Computed properties of NaGaSb (C2/m)

NaGaSb was modelled from NaGaAs (C2/m; itself a constructed crystal) by replacing As by Sb.

PBEsol: plane-wave DFT (VASP), gave the structure
PET-OMat-S: machine-learned potential, relaxed for itself
r2SCAN: meta-GGA DFT (VASP), relaxed for itself

Computing times, on virtual CPUs of a shared AMD EPYC server
Method | k-points | One run
PBEsol (VASP) | 10×10×5 | 3 min on 1 CPU
r2SCAN (VASP) | 10×10×5 | 4.7 min on 2 CPUs
TM (VASP) | 10×10×5 | 33 min on 2 CPUs
PET-OMat-S | n/a | under 1 s on 1 CPU
One run is the wall time to compute the 6-atom cell from scratch, at fixed geometry with those k-points, plus any analysis of its bands, orbitals and charges, which differs between methods.

data_NaGaSb
_symmetry_space_group_name_H-M 'C2/m'
_symmetry_Int_Tables_number 12
_cell_length_a 10.136
_cell_length_b 4.325
_cell_length_c 7.676
_cell_angle_alpha 90
_cell_angle_beta 98.46
_cell_angle_gamma 90
loop_
_atom_site_label
_atom_site_fract_x
_atom_site_fract_y
_atom_site_fract_z
Na1 0.1291 0 0.3442
Ga1 0.3867 0 0.0453
Sb1 0.1746 0 0.7674

Na has 4 Sb at 3.07 to 3.21 Å.

Property | PBEsol | PET-OMat-S | r2SCAN
Formation energy (eV/atom) | −0.250 | −0.267 | −0.370
Volume per atom (Å³) | 27.74 | 29.07 | 28.06
Bulk modulus (GPa) | 28 | 23 | n/a
Shear modulus (GPa) | 8 | 7 | n/a
Debye temperature from elasticity (K) | 153 | 147 | n/a
Highest TO phonon at Γ (cm⁻¹) | 228 | 210 | n/a

It has no band gap in PBEsol.

At 0 K, PBEsol finds no imaginary vibration at the zone centre.